Relaxed surfaces of PbTa2O6 (P-31m)

Miller indices refer to the conventional cell with roughly a = 5.4 Å, c = 5.3 Å. A slab's termination, or an adsorbate's site, needn't be the most stable one. Unless it was free, the lattice is the bulk crystal's, which may come from another functional.

A (10-11) slab (18 O, 3 Pb and 6 Ta atoms), relaxed in r2SCAN:
27
Lattice="5.3312 0 0 2.6656 7.0397 0 0 0 24.1175" pbc="T T F"
O 4.189 0.049 7.517
O 3.284 2.784 7.591
O 4.311 6.424 8.139
Ta 2.761 1.187 8.264
Pb 5.144 3.876 8.657
O 0.964 1.686 8.904
Ta 2.704 6.901 8.991
O 2.081 5.153 9.592
O 3.746 1.042 9.827
O 4.302 4.017 10.926
O 3.313 6.841 10.978
Ta 2.653 5.114 11.514
O 1.647 3.324 11.754
Pb 2.666 0.984 12.059
O 6.35 5.684 12.364
Ta 5.344 3.893 12.603
O 4.684 2.166 13.139
O 3.695 4.991 13.191
O 1.586 0.926 14.29
O 5.916 3.854 14.525
Ta 5.293 2.106 15.127
O 4.367 0.281 15.213
Pb 2.853 5.131 15.46
Ta 2.57 0.781 15.854
O 3.686 2.583 15.978
O 4.713 6.223 16.527
O 1.142 1.919 16.6

A (0001) slab (36 O, 6 Pb and 12 Ta atoms), relaxed in r2SCAN:
54
Lattice="5.3312 0 0 0 9.2339 0 0 0 30.8427" pbc="T T F"
Pb 0.031 0 7.855
O 4.761 4.617 8.95
O 1.56 2.653 8.954
O 1.56 6.581 8.954
O 1.93 0 9.08
O 4.341 1.582 9.11
O 4.341 7.652 9.11
Ta 0.007 3.106 9.999
Ta 0.007 6.128 9.999
Ta 2.595 1.567 10.212
Ta 2.595 7.667 10.212
O 3.656 2.934 11.107
O 0.684 4.617 11.115
O 3.656 6.3 11.107
O 3.136 0 11.283
O 1.019 1.889 11.296
O 1.019 7.345 11.296
Pb 2.585 4.617 12.68
Pb 0.057 0 12.833
O 1.635 2.803 14.304
O 4.753 4.617 14.299
O 1.635 6.431 14.304
O 2.008 0 14.351
O 4.318 1.728 14.351
O 4.318 7.506 14.351
Ta 0.007 3.077 15.392
Ta 0.007 6.156 15.392
Ta 2.658 1.54 15.451
Ta 2.658 7.694 15.451
O 3.244 0 16.544
O 1.031 1.814 16.538
O 3.679 2.889 16.492
O 0.658 4.617 16.492
O 3.679 6.345 16.492
O 1.031 7.42 16.538
Pb 2.609 4.617 18.01
Pb 0.08 0 18.163
O 1.647 2.728 19.547
O 1.647 6.506 19.547
O 4.861 4.617 19.559
O 1.982 0 19.728
O 4.341 1.683 19.736
O 4.341 7.551 19.736
Ta 0.071 3.05 20.631
Ta 0.071 6.184 20.631
Ta 2.658 1.511 20.844
Ta 2.658 7.723 20.844
O 3.656 3.035 21.733
O 3.656 6.199 21.733
O 0.736 4.617 21.763
O 3.236 0 21.893
O 1.106 1.964 21.889
O 1.106 7.27 21.889
Pb 2.635 4.617 22.988

A (11-22) slab (36 O, 6 Pb and 12 Ta atoms), relaxed in r2SCAN:
54
Lattice="7.5275 0 0 0 9.2339 0 0 0 24.9891" pbc="T T F"
O 7.135 0 6.942
O 6.004 2.545 7.74
O 1.46 2.699 7.676
O 1.46 6.535 7.676
O 6.004 6.689 7.74
Ta 0.125 1.539 8.041
Ta 0.125 7.695 8.041
Pb 3.465 0 8.17
O 1.244 0 8.815
Pb 1.761 4.617 9.192
O 4.307 4.617 9.201
Ta 5.514 3.07 9.524
Ta 5.514 6.164 9.524
O 4.074 1.675 9.615
O 4.074 7.559 9.615
O 6.751 4.617 9.72
O 7.096 1.829 9.863
O 7.096 7.404 9.863
O 2.593 0 11.339
O 2.198 2.749 11.47
O 5.187 2.913 11.501
O 5.187 6.321 11.501
O 2.198 6.485 11.47
Pb 0.126 0 11.571
Ta 3.805 1.539 11.679
Ta 3.805 7.695 11.679
O 5.02 0 11.941
O 0.572 4.617 13.048
Ta 1.786 3.078 13.31
Ta 1.786 6.156 13.31
Pb 5.466 4.617 13.418
O 0.405 1.704 13.488
O 3.393 1.868 13.519
O 3.393 7.366 13.519
O 0.405 7.53 13.488
O 2.999 4.617 13.65
O 6.023 2.788 15.126
O 6.023 6.446 15.126
O 6.368 0 15.269
O 1.517 2.942 15.374
O 1.517 6.292 15.374
Ta 0.078 1.547 15.465
Ta 0.078 7.687 15.465
O 1.284 0 15.788
Pb 3.831 0 15.798
O 4.348 4.617 16.174
Pb 2.127 4.617 16.819
Ta 5.467 3.078 16.948
Ta 5.467 6.156 16.948
O 7.115 2.072 17.25
O 7.115 7.162 17.25
O 4.131 1.918 17.313
O 4.131 7.316 17.313
O 5.984 4.617 18.047

A (10-12) slab (60 O, 10 Pb and 20 Ta atoms), relaxed in r2SCAN:
90
Lattice="10.6624 0 0 0 10.654 0 0 0 26.5468" pbc="T T F"
O 4.143 10.018 7.603
O 9.566 9.984 7.602
Pb 2.617 6.936 7.789
O 6.903 9.311 7.757
O 1.737 9.021 8.103
Ta 8.072 0.089 8.642
O 8.52 1.841 8.551
O 3.308 1.871 8.689
Ta 2.787 0.136 8.786
O 10.236 7.41 8.796
O 4.563 7.483 8.837
Ta 5.41 9.323 8.855
Ta 0.01 9.281 8.966
O 0.954 0.363 9.413
O 6.292 0.329 9.518
O 6.908 5.704 9.709
O 1.747 6.022 9.693
Pb 10.414 2.546 9.895
Pb 5.237 2.577 9.867
O 9.032 10.029 10.084
O 4.28 4.973 10.183
O 3.765 10.067 10.171
O 9.707 4.942 10.302
Ta 5.398 6.634 10.541
O 6.117 8.432 10.542
Ta 10.661 6.722 10.573
O 0.568 8.564 10.807
O 7.445 3.371 11.198
O 2.032 3.461 11.199
Ta 8.004 5.231 11.207
Ta 2.712 5.287 11.297
O 9.005 6.982 11.568
O 3.797 6.947 11.679
O 4.311 1.948 12.017
O 9.656 1.932 12.072
O 1.092 6.121 12.108
O 6.42 6.113 12.127
Pb 7.945 9.146 12.202
Pb 2.674 9.14 12.254
O 1.658 0.96 12.592
O 7.003 0.964 12.605
Ta 2.635 2.71 12.948
Ta 7.982 2.722 13.013
O 3.324 4.544 13.06
O 8.596 4.562 13.083
Ta 5.346 1.229 13.534
O 4.732 10.042 13.463
O 10.004 10.061 13.487
Ta 0.03 1.241 13.599
O 6.325 2.987 13.942
O 1.008 2.991 13.955
Pb 5.383 5.459 14.344
Pb 10.654 5.465 14.293
O 1.573 8.484 14.438
O 6.908 8.491 14.42
O 3.672 2.019 14.475
O 9.017 2.002 14.53
O 9.531 7.658 14.868
O 4.323 7.623 14.979
Ta 10.616 9.318 15.249
O 0.634 0.489 15.348
O 5.883 0.579 15.349
Ta 5.324 9.374 15.34
O 2.097 6.041 15.74
O 7.211 6.173 16.005
Ta 2.667 7.883 15.974
Ta 7.93 7.971 16.006
O 3.621 9.663 16.245
O 9.563 4.538 16.375
O 9.048 9.632 16.364
O 4.296 4.575 16.463
Pb 2.914 1.405 16.652
Pb 8.091 1.373 16.68
O 6.42 8.901 16.838
O 0.919 8.583 16.854
O 7.036 3.622 17.029
O 1.712 3.587 17.133
Ta 2.655 5.324 17.581
Ta 7.918 5.282 17.691
O 8.765 7.122 17.709
Ta 10.541 3.815 17.761
O 3.092 7.194 17.751
O 10.021 2.08 17.858
Ta 5.256 3.862 17.904
O 4.808 2.11 17.996
O 0.929 5.583 18.444
O 6.425 5.293 18.79
Pb 0.048 7.669 18.758
O 3.762 4.621 18.945
O 9.185 4.587 18.944

A (10-10) slab (36 O, 6 Pb and 12 Ta atoms), relaxed in r2SCAN:
54
Lattice="5.3312 0 0 0 10.6285 0 0 0 28.7509" pbc="T T F"
O 2.033 1.526 7.53
O 3.298 9.102 7.53
Pb 0 0 7.626
Ta 2.556 2.264 9.08
Ta 2.775 8.365 9.08
O 4.389 1.487 9.179
O 0.942 9.142 9.179
O 1.149 3.624 9.27
O 4.182 7.004 9.27
O 3.682 3.694 10.197
O 1.65 6.934 10.197
O 1.589 1.355 10.377
O 3.742 9.273 10.377
Ta 5.306 2.779 10.503
Ta 0.025 7.849 10.503
Pb 2.666 5.314 11.938
O 4.691 1.583 12.051
O 0.625 3.755 12.059
O 4.707 6.873 12.059
O 0.641 9.046 12.051
Pb 2.666 0 12.28
Ta 5.319 2.57 13.593
Ta 0.013 8.059 13.593
O 3.707 3.765 13.844
O 1.624 6.863 13.844
O 1.631 1.555 13.876
O 3.7 9.073 13.876
O 4.29 1.549 14.907
O 1.034 3.759 14.875
O 4.297 6.869 14.875
O 1.041 9.079 14.907
Ta 2.678 2.744 15.158
Ta 2.653 7.884 15.158
Pb 0 5.314 16.471
O 2.041 1.559 16.692
O 3.306 3.731 16.7
O 2.025 6.897 16.7
O 3.29 9.07 16.692
Pb 0 0 16.813
Ta 2.691 2.535 18.248
Ta 2.64 8.094 18.248
O 1.076 3.959 18.374
O 4.255 6.669 18.374
O 4.315 1.62 18.554
O 1.016 9.008 18.554
O 1.517 1.69 19.48
O 3.815 8.938 19.48
O 3.608 3.827 19.572
O 1.724 6.801 19.572
Ta 0.11 3.05 19.671
Ta 5.221 7.578 19.671
Pb 2.666 5.314 21.124
O 0.633 3.788 21.221
O 4.699 6.841 21.221

A (21-31) slab (42 O, 7 Pb and 14 Ta atoms), relaxed in r2SCAN:
63
Lattice="7.5275 0 0 1.9119 10.481 0 0 0 27.0948" pbc="T T F"
O 7.012 4.468 7.559
O 7.017 1.037 7.857
O 5.848 10.4 8.339
Ta 7.237 2.916 8.488
O 1.65 2.751 8.715
Pb 7.378 6.412 8.761
O 3.806 7.617 8.932
Ta 5.536 0.466 8.987
O 5.493 2.434 9.208
O 8.186 9.267 9.681
Pb 4.118 9.82 9.786
O 1.764 5.677 9.868
Ta 3.626 6.225 10.088
O 3.761 4.238 10.24
O 7.482 3.637 10.287
Ta 1.966 3.565 10.43
O 5.665 6.118 10.393
O 5.246 0.673 10.935
O 2.323 1.942 11.364
O 5.721 8.865 11.371
Ta 7.709 9.41 11.606
Pb 5.571 2.987 11.756
O 3.692 6.936 11.816
O 7.652 7.442 12.091
O 2.079 9.565 12.053
Ta 5.76 7.044 12.151
O 1.626 4.149 12.353
O 5.998 5.297 13.089
O 7.486 1.848 13.171
Ta 1.825 2.42 13.269
O 7.566 10.145 13.399
Pb 1.912 6.413 13.547
O 3.785 2.681 13.696
Ta 1.999 10.407 13.826
O 1.954 0.498 13.923
O 5.353 7.53 14.005
O 2.198 8.678 14.742
Ta 5.591 5.783 14.944
O 1.745 3.262 15.042
O 3.699 5.385 15.004
O 7.659 5.891 15.279
Pb 5.78 9.84 15.339
Ta 3.642 3.417 15.489
O 7.117 0.404 15.73
O 5.63 3.962 15.724
O 4.194 1.672 16.159
O 5.687 6.708 16.702
Ta 1.857 9.262 16.665
O 3.869 9.189 16.808
O 7.59 8.589 16.855
Ta 7.725 6.602 17.006
O 2.06 7.15 17.227
Pb 7.233 3.007 17.309
O 3.166 3.559 17.414
O 5.859 10.392 17.887
Ta 3.903 1.879 18.108
O 7.545 5.21 18.163
Pb 3.974 6.414 18.334
O 2.173 10.076 18.38
Ta 4.114 9.911 18.607
O 5.503 2.426 18.756
O 2.423 1.309 19.238
O 4.339 8.359 19.536

A (11-21) slab (60 O, 10 Pb and 20 Ta atoms), relaxed in r2SCAN:
90
Lattice="7.5275 0 0 3.7997 14.5862 0 0 0 26.8133" pbc="T T F"
O 2.928 0.485 7.711
Pb 0.566 0.209 7.851
O 9.438 7.973 7.926
O 4.024 10.804 8.043
O 7.267 11.908 7.978
O 5.76 3.741 8.075
O 1.643 4.465 8.116
Ta 7.399 13.684 8.683
Ta 1.755 6.384 8.777
Ta 5.591 11.21 8.838
Ta 7.37 4.059 8.853
O 9.313 13.925 8.941
O 7.399 5.982 9.023
O 7.951 2.098 9.111
O 3.676 5.92 9.146
O 5.416 13.183 9.092
O 6.398 9.461 9.151
Pb 9.775 9.843 9.281
Pb 3.856 3.468 9.376
O 3.919 8.665 10.52
O 1.878 6.844 10.623
O 7.446 13.893 10.615
O 7.177 3.865 10.732
O 5.339 11.075 10.741
Ta 3.879 6.72 10.946
O 5.596 1.509 10.972
Ta 5.909 9.119 10.981
Ta 9.405 14.136 10.956
O 3.838 14.55 10.96
Ta 7.535 1.915 11.097
O 5.776 7.174 11.191
O 4.205 4.791 11.428
O 9.854 12.251 11.401
O 1.926 2.03 11.522
O 7.726 9.206 11.573
Pb 5.649 13.061 12.21
Pb 7.638 5.941 12.354
O 3.439 6.732 12.847
O 5.65 9.529 12.947
O 9.051 14.084 12.891
O 7.457 2.207 13.032
O 7.514 11.675 13.221
O 1.859 4.399 13.268
Ta 9.48 12.133 13.31
Ta 1.904 2.428 13.426
Ta 3.784 4.847 13.387
O 3.828 2.875 13.545
Ta 7.534 9.727 13.503
O 9.501 10.186 13.592
O 5.758 5.068 13.781
O 7.964 7.776 13.923
O 3.837 12.331 13.866
O 2.249 0.543 13.966
Pb 5.577 1.334 14.459
Pb 3.839 8.8 14.603
O 9.289 12.655 15.241
O 3.762 5.245 15.291
O 1.483 2.483 15.386
O 7.16 9.61 15.412
O 7.439 0.101 15.622
Ta 5.68 5.359 15.716
O 7.619 5.765 15.841
Ta 3.578 12.742 15.833
Ta 1.809 0.555 15.868
O 5.649 7.31 15.854
Ta 7.61 7.724 15.857
O 6.038 3.41 16.081
O 4.149 10.785 16.073
O 3.809 0.431 16.191
O 9.569 7.968 16.199
O 5.568 13.195 16.293
Pb 1.832 3.806 17.437
Pb 7.24 12.018 17.532
O 2.012 1.354 17.667
O 5.264 5.177 17.703
O 4.071 8.677 17.722
O 10.617 12.399 17.663
O 5.816 1.292 17.79
O 7.702 7.935 17.872
Ta 3.933 0.89 18.036
Ta 5.845 3.216 17.96
Ta 3.897 10.651 17.976
Ta 9.615 8.176 18.13
O 4.044 2.809 18.698
O 7.455 3.533 18.739
O 9.748 9.953 18.835
O 5.463 11.057 18.771
O 7.577 13.888 18.887
Pb 5.121 7.065 18.962
O 2.759 6.789 19.102
